Relaxed structures from a DFT study of Pd on Si's site in Si (Fd-3m)

They can include metastable forms and reference structures, such as a clean host or a free molecule. Learned potentials proposed many of the starting structures, and made any amorphous part.

A periodic cell (PdSi511), relaxed in r2SCAN:
512
Lattice="21.777 0 0 0 0 21.777 0 -21.777 0" pbc="T T T"
Si 2.72 -19.055 0.001
Si 8.172 -19.058 0.001
Si 19.054 -19.063 0
Si 0 -16.335 0.001
Si 5.446 -16.332 0.002
Si 10.893 -16.335 0.001
Si 16.334 -16.335 0.001
Si 2.722 -13.609 0.003
Si 8.17 -13.607 0.004
Si 13.613 -13.608 0.003
Si 19.054 -13.609 0.002
Si 5.447 -10.884 0.004
Si 10.895 -10.878 0.007
Si 16.334 -10.881 0.004
Si 21.773 -10.882 0.002
Si 2.719 -8.162 0.002
Si 8.176 -8.159 0.007
Si 19.047 -8.151 0.001
Si 13.623 -8.14 0.014
Si 5.446 -5.442 0.003
Si 10.915 -5.431 0.014
Si 2.719 -2.721 0.001
Si 8.174 -2.721 0.004
Si 5.446 0 0.002
Si 10.903 -0.007 0
Si 21.768 0 0
Si 17.654 -3.959 1.245
Si 15.093 -1.395 1.236
Si 12.299 -20.463 1.362
Si 1.355 -20.419 1.359
Si 6.81 -20.418 1.363
Si 17.688 -20.433 1.351
Si 4.082 -17.695 1.362
Si 9.546 -17.711 1.362
Si 14.975 -17.701 1.361
Si 20.413 -17.7 1.359
Si 1.359 -14.972 1.362
Si 6.811 -14.974 1.363
Si 12.253 -14.973 1.363
Si 17.693 -14.973 1.362
Si 4.08 -12.243 1.363
Si 9.532 -12.244 1.364
Si 14.973 -12.245 1.363
Si 20.413 -12.245 1.363
Si 1.343 -9.508 1.362
Si 6.81 -9.522 1.364
Si 12.259 -9.512 1.366
Si 17.69 -9.515 1.365
Si 4.081 -6.802 1.363
Si 9.543 -6.795 1.366
Si 14.988 -6.765 1.373
Si 20.368 -6.755 1.363
Si 1.353 -4.079 1.361
Si 6.81 -4.082 1.363
Si 12.291 -4.066 1.373
Si 4.082 -1.361 1.362
Si 9.539 -1.364 1.364
Si 20.398 -1.366 1.352
Si 5.445 -19.057 2.721
Si 10.919 -19.084 2.718
Si 16.334 -19.069 2.718
Si 21.748 -19.083 2.722
Si 2.712 -16.343 2.722
Si 8.177 -16.343 2.721
Si 13.614 -16.338 2.721
Si 19.053 -16.338 2.721
Si 5.443 -13.611 2.723
Si 10.892 -13.61 2.723
Si 16.333 -13.609 2.722
Si 21.774 -13.61 2.721
Si 2.712 -10.877 2.721
Si 8.175 -10.88 2.725
Si 13.614 -10.881 2.725
Si 19.052 -10.881 2.722
Si 5.445 -8.163 2.723
Si 10.914 -8.14 2.732
Si 16.333 -8.149 2.726
Si 21.747 -8.135 2.718
Si 2.717 -5.441 2.721
Si 8.174 -5.441 2.725
Si 18.969 -5.351 2.703
Pd 16.236 -2.807 2.72
Si 5.445 -2.721 2.722
Si 10.906 -2.721 2.725
Si 21.762 -2.72 2.718
Si 13.704 -0.085 2.701
Si 18.969 -0.085 2.725
Si 2.717 -0.002 2.721
Si 8.174 -0.003 2.722
Si 13.691 -5.364 2.761
Si 20.366 -20.465 4.071
Si 4.081 -20.419 4.08
Si 9.541 -20.424 4.083
Si 14.982 -20.441 4.079
Si 1.342 -17.712 4.078
Si 6.809 -17.698 4.081
Si 12.256 -17.704 4.081
Si 17.69 -17.703 4.078
Si 4.078 -14.977 4.08
Si 9.531 -14.974 4.082
Si 14.972 -14.974 4.081
Si 20.413 -14.974 4.08
Si 1.357 -12.246 4.081
Si 6.808 -12.247 4.081
Si 12.252 -12.246 4.083
Si 17.693 -12.246 4.082
Si 4.08 -9.524 4.082
Si 9.541 -9.513 4.085
Si 14.974 -9.517 4.085
Si 20.408 -9.515 4.083
Si 1.351 -6.798 4.082
Si 6.808 -6.803 4.083
Si 12.289 -6.765 4.09
Si 17.675 -6.77 4.085
Si 4.081 -4.082 4.081
Si 9.538 -4.081 4.085
Si 20.391 -4.073 4.08
Si 17.588 -1.469 4.117
Si 1.352 -1.364 4.078
Si 6.809 -1.362 4.082
Si 12.286 -1.38 4.084
Si 15.012 -4.049 4.285
Si 2.715 -19.06 5.44
Si 8.173 -19.059 5.44
Si 13.616 -19.071 5.437
Si 19.043 -19.073 5.438
Si 5.443 -16.336 5.44
Si 10.892 -16.339 5.44
Si 16.333 -16.338 5.44
Si 21.771 -16.34 5.44
Si 2.719 -13.611 5.44
Si 8.166 -13.613 5.441
Si 13.612 -13.611 5.442
Si 19.053 -13.61 5.441
Si 5.442 -10.888 5.441
Si 10.889 -10.887 5.445
Si 16.332 -10.884 5.443
Si 21.773 -10.882 5.44
Si 2.716 -8.163 5.44
Si 8.167 -8.165 5.445
Si 19.045 -8.146 5.436
Si 5.444 -5.443 5.442
Si 21.761 -5.438 5.437
Si 2.716 -2.722 5.44
Si 8.171 -2.722 5.443
Si 5.444 -0.001 5.441
Si 10.91 -0.01 5.436
Si 21.758 -0.011 5.438
Si 13.615 -8.161 5.454
Si 16.33 -5.488 5.538
Si 10.894 -5.44 5.454
Si 13.571 -2.726 5.534
Si 19.029 -2.742 5.468
Si 16.313 -0.027 5.467
Si 1.349 -20.422 6.797
Si 6.807 -20.417 6.801
Si 12.253 -20.42 6.807
Si 17.689 -20.428 6.811
Si 4.079 -17.697 6.799
Si 9.528 -17.695 6.803
Si 14.972 -17.702 6.799
Si 20.409 -17.705 6.797
Si 1.358 -14.976 6.799
Si 6.803 -14.973 6.802
Si 12.25 -14.975 6.801
Si 17.692 -14.974 6.8
Si 4.081 -12.251 6.802
Si 9.526 -12.251 6.803
Si 14.972 -12.248 6.803
Si 20.415 -12.248 6.801
Si 1.359 -9.526 6.803
Si 6.804 -9.528 6.803
Si 12.248 -9.527 6.806
Si 17.692 -9.52 6.803
Si 4.08 -6.804 6.801
Si 9.528 -6.807 6.806
Si 20.412 -6.802 6.808
Si 1.352 -4.083 6.799
Si 6.806 -4.083 6.803
Si 4.081 -1.362 6.8
Si 9.535 -1.363 6.802
Si 20.404 -1.365 6.812
Si 14.962 -6.843 6.864
Si 12.213 -4.092 6.862
Si 17.696 -4.101 6.854
Si 14.955 -1.359 6.853
Si 13.599 -21.768 8.195
Si 5.443 -19.056 8.16
Si 10.889 -19.056 8.164
Si 16.327 -19.06 8.168
Si 21.773 -19.059 8.162
Si 2.721 -16.334 8.161
Si 8.165 -16.334 8.163
Si 13.611 -16.337 8.16
Si 19.052 -16.338 8.159
Si -0.001 -13.612 8.16
Si 5.443 -13.612 8.164
Si 10.887 -13.614 8.162
Si 16.333 -13.612 8.162
Si 2.721 -10.89 8.163
Si 8.165 -10.89 8.165
Si 13.61 -10.89 8.167
Si 19.054 -10.885 8.16
Si -0.001 -8.166 8.165
Si 5.441 -8.167 8.163
Si 10.887 -8.167 8.17
Si 16.334 -8.194 8.201
Si 13.602 -5.452 8.193
Si 19.064 -5.456 8.196
Si 2.717 -5.444 8.16
Si 8.164 -5.445 8.167
Si 5.443 -2.722 8.162
Si 10.862 -2.721 8.2
Si 16.329 -2.726 8.193
Si 21.772 -2.728 8.168
Si 2.716 -0.002 8.159
Si 8.17 0 8.16
Si 19.05 -0.004 8.175
Si 4.08 -20.417 9.519
Si 9.526 -20.416 9.526
Si 14.968 -20.409 9.542
Si 20.415 -20.416 9.529
Si 1.359 -17.695 9.521
Si 6.803 -17.694 9.523
Si 12.249 -17.693 9.525
Si 17.692 -17.696 9.524
Si 4.081 -14.973 9.524
Si 9.525 -14.972 9.525
Si 14.971 -14.974 9.522
Si 20.415 -14.975 9.519
Si 1.36 -12.252 9.524
Si 6.804 -12.251 9.526
Si 12.247 -12.252 9.525
Si 17.694 -12.249 9.522
Si 4.082 -9.529 9.525
Si 9.525 -9.53 9.528
Si 14.968 -9.548 9.548
Si 20.416 -9.529 9.526
Si 1.361 -6.806 9.526
Si 6.802 -6.807 9.525
Si 12.241 -6.813 9.545
Si 17.694 -6.817 9.546
Si 4.081 -4.084 9.522
Si 9.508 -4.086 9.547
Si 14.966 -4.088 9.547
Si 20.423 -4.086 9.542
Si 1.359 -1.362 9.525
Si 6.805 -1.361 9.522
Si 12.238 -1.361 9.545
Si 17.693 -1.362 9.542
Si 10.88 -21.773 10.898
Si 16.331 -21.774 10.897
Si 2.723 -19.054 10.882
Si 8.164 -19.054 10.885
Si 19.054 -19.053 10.887
Si 13.607 -19.047 10.896
Si 0.001 -16.332 10.882
Si 5.444 -16.333 10.886
Si 10.887 -16.332 10.886
Si 16.331 -16.332 10.885
Si 2.722 -13.611 10.886
Si 8.165 -13.611 10.887
Si 13.609 -13.614 10.885
Si 19.056 -13.611 10.881
Si 0 -10.89 10.886
Si 5.443 -10.889 10.887
Si 10.887 -10.891 10.888
Si 16.334 -10.903 10.898
Si 2.722 -8.168 10.886
Si 8.163 -8.168 10.888
Si 13.608 -8.175 10.898
Si 19.059 -8.175 10.898
Si 0.008 -5.448 10.896
Si 5.441 -5.445 10.885
Si 10.88 -5.447 10.898
Si 16.332 -5.45 10.9
Si 2.723 -2.723 10.885
Si 8.152 -2.721 10.898
Si 13.605 -2.722 10.9
Si 19.058 -2.723 10.897
Si 0.002 0 10.887
Si 5.444 0.001 10.881
Si 1.364 -20.414 12.245
Si 6.802 -20.415 12.246
Si 4.082 -17.694 12.247
Si 9.525 -17.693 12.247
Si 20.417 -17.69 12.245
Si 1.361 -14.972 12.247
Si 6.804 -14.972 12.249
Si 12.247 -14.971 12.248
Si 17.694 -14.969 12.244
Si 4.083 -12.25 12.249
Si 20.416 -12.252 12.246
Si 1.362 -9.53 12.247
Si 4.084 -6.807 12.248
Si 4.086 -1.36 12.244
Si 12.245 -20.411 12.253
Si 17.695 -20.412 12.251
Si 14.97 -17.686 12.251
Si 9.526 -12.251 12.25
Si 14.97 -12.259 12.253
Si 6.804 -9.529 12.25
Si 12.245 -9.534 12.255
Si 17.694 -9.536 12.254
Si 9.52 -6.809 12.255
Si 14.969 -6.812 12.256
Si 20.42 -6.81 12.253
Si 1.368 -4.084 12.252
Si 6.796 -4.085 12.253
Si 12.243 -4.086 12.256
Si 17.695 -4.086 12.254
Si 9.519 -1.36 12.254
Si 14.969 -1.36 12.254
Si 20.42 -1.36 12.252
Si 2.728 -21.774 13.605
Si 8.16 -21.774 13.612
Si 13.607 -21.773 13.61
Si 19.059 -21.773 13.608
Si 0.004 -19.05 13.604
Si 5.444 -19.053 13.609
Si 10.885 -19.05 13.612
Si 16.333 -19.048 13.608
Si 2.723 -16.332 13.609
Si 8.166 -16.332 13.61
Si 13.609 -16.326 13.612
Si 19.057 -16.326 13.605
Si 0.001 -13.61 13.609
Si 5.444 -13.61 13.61
Si 10.888 -13.61 13.612
Si 16.333 -13.612 13.611
Si 2.723 -10.889 13.611
Si 8.166 -10.889 13.612
Si 13.609 -10.895 13.612
Si 19.057 -10.894 13.612
Si 0.004 -8.17 13.612
Si 5.444 -8.167 13.612
Si 10.884 -8.17 13.613
Si 16.333 -8.173 13.612
Si 2.728 -5.445 13.613
Si 8.159 -5.445 13.612
Si 13.607 -5.447 13.612
Si 19.059 -5.447 13.611
Si 0.007 -2.721 13.609
Si 5.442 -2.721 13.611
Si 10.882 -2.721 13.612
Si 16.333 -2.722 13.61
Si 4.085 -20.414 14.971
Si 9.522 -20.413 14.97
Si 14.97 -20.41 14.966
Si 20.422 -20.41 14.964
Si 1.363 -17.692 14.971
Si 6.805 -17.693 14.972
Si 12.247 -17.688 14.971
Si 17.695 -17.684 14.965
Si 4.083 -14.971 14.972
Si 9.527 -14.971 14.973
Si 14.97 -14.964 14.972
Si 20.417 -14.969 14.972
Si 12.248 -12.251 14.976
Si 17.695 -12.253 14.974
Si 1.362 -12.249 14.972
Si 6.805 -12.25 14.973
Si 4.083 -9.528 14.973
Si 9.525 -9.529 14.977
Si 14.971 -9.534 14.971
Si 20.419 -9.532 14.971
Si 1.366 -6.807 14.971
Si 6.803 -6.807 14.977
Si 12.246 -6.809 14.971
Si 17.696 -6.81 14.968
Si 4.09 -4.084 14.973
Si 9.521 -4.084 14.971
Si 14.97 -4.084 14.967
Si 20.422 -4.084 14.966
Si 1.371 -1.359 14.965
Si 6.801 -1.36 14.973
Si 12.245 -1.359 14.968
Si 17.696 -1.358 14.965
Si 0.012 -21.77 16.319
Si 5.445 -21.774 16.337
Si 10.884 -21.775 16.328
Si 16.335 -21.77 16.321
Si 2.725 -19.052 16.332
Si 8.166 -19.052 16.335
Si 13.611 -19.048 16.327
Si 19.061 -19.043 16.319
Si 0.002 -16.329 16.332
Si 5.445 -16.331 16.333
Si 10.888 -16.329 16.336
Si 16.335 -16.321 16.326
Si 2.723 -13.609 16.333
Si 8.167 -13.609 16.335
Si 13.611 -13.607 16.339
Si 19.057 -13.61 16.337
Si 0.002 -10.889 16.335
Si 5.445 -10.888 16.335
Si 10.888 -10.888 16.338
Si 16.333 -10.891 16.334
Si 2.725 -8.166 16.336
Si 8.166 -8.166 16.338
Si 13.609 -8.172 16.328
Si 19.057 -8.17 16.329
Si 0.006 -5.444 16.328
Si 5.447 -5.444 16.34
Si 10.882 -5.446 16.328
Si 16.334 -5.447 16.323
Si 2.732 -2.719 16.327
Si 8.163 -2.722 16.333
Si 13.608 -2.721 16.323
Si 19.061 -2.719 16.321
Si 1.365 -20.413 17.692
Si 6.807 -20.414 17.698
Si 12.246 -20.411 17.684
Si 17.698 -20.401 17.671
Si 4.085 -17.692 17.695
Si 9.528 -17.692 17.696
Si 14.972 -17.678 17.679
Si 20.418 -17.69 17.692
Si 1.362 -14.969 17.695
Si 6.806 -14.971 17.696
Si 12.249 -14.97 17.7
Si 17.695 -14.969 17.697
Si 4.084 -12.248 17.696
Si 9.527 -12.249 17.698
Si 14.972 -12.245 17.701
Si 20.417 -12.247 17.698
Si 1.362 -9.526 17.697
Si 6.805 -9.527 17.699
Si 12.25 -9.526 17.698
Si 17.695 -9.528 17.692
Si 4.084 -6.805 17.7
Si 9.528 -6.804 17.698
Si 14.972 -6.81 17.681
Si 20.42 -6.808 17.684
Si 1.375 -4.083 17.681
Si 6.809 -4.083 17.701
Si 12.244 -4.083 17.681
Si 17.698 -4.083 17.676
Si 4.085 -1.36 17.697
Si 9.525 -1.359 17.691
Si 14.971 -1.356 17.676
Si 20.43 -1.356 17.672
Si 13.611 -21.772 19.036
Si 19.072 -21.759 19.015
Si 16.339 -19.033 19.027
Si 16.331 -8.165 19.048
Si 13.605 -5.45 19.031
Si 19.059 -5.442 19.037
Si 0.019 -2.715 19.029
Si 10.889 -2.723 19.047
Si 16.337 -2.717 19.028
Si 2.722 -21.775 19.057
Si 0.003 -19.051 19.052
Si 5.446 -19.053 19.058
Si 10.891 -19.055 19.055
Si 2.724 -16.33 19.056
Si 8.168 -16.331 19.058
Si 13.613 -16.332 19.057
Si 19.057 -16.332 19.057
Si 0.001 -13.608 19.058
Si 5.446 -13.608 19.057
Si 10.89 -13.607 19.061
Si 16.334 -13.608 19.059
Si 2.724 -10.887 19.058
Si 8.168 -10.886 19.06
Si 13.613 -10.88 19.064
Si 19.054 -10.884 19.059
Si -0.001 -8.163 19.055
Si 5.447 -8.164 19.061
Si 10.892 -8.162 19.06
Si 2.722 -5.441 19.058
Si 8.174 -5.441 19.064
Si 5.446 -2.721 19.059
Si 8.17 0 19.059
Si 4.084 -20.415 20.419
Si 9.536 -20.418 20.419
Si 14.97 -20.387 20.369
Si 20.417 -20.414 20.408
Si 1.363 -17.692 20.415
Si 6.808 -17.694 20.42
Si 12.252 -17.698 20.419
Si 17.695 -17.696 20.416
Si 4.085 -14.97 20.418
Si 9.529 -14.971 20.42
Si 14.973 -14.971 20.419
Si 20.416 -14.97 20.419
Si 1.361 -12.246 20.42
Si 6.806 -12.248 20.42
Si 12.252 -12.244 20.422
Si 17.693 -12.245 20.42
Si 4.083 -9.525 20.421
Si 9.531 -9.524 20.42
Si 14.974 -9.514 20.425
Si 20.413 -9.518 20.42
Si 1.356 -6.802 20.419
Si 6.81 -6.803 20.422
Si 12.257 -6.798 20.418
Si 17.698 -6.8 20.399
Si 4.083 -4.081 20.419
Si 9.541 -4.081 20.425
Si 14.967 -4.086 20.373
Si 20.441 -4.083 20.373
Si 1.359 -1.359 20.416
Si 6.809 -1.361 20.42
Si 12.252 -1.356 20.397
Si 17.713 -1.341 20.355
Si 16.354 -21.741 21.693
Si 16.329 -5.424 21.744
Si 13.628 -2.724 21.742
Si 19.085 -2.7 21.698
Si 13.62 -19.064 21.774
Si 21.767 -5.434 21.774
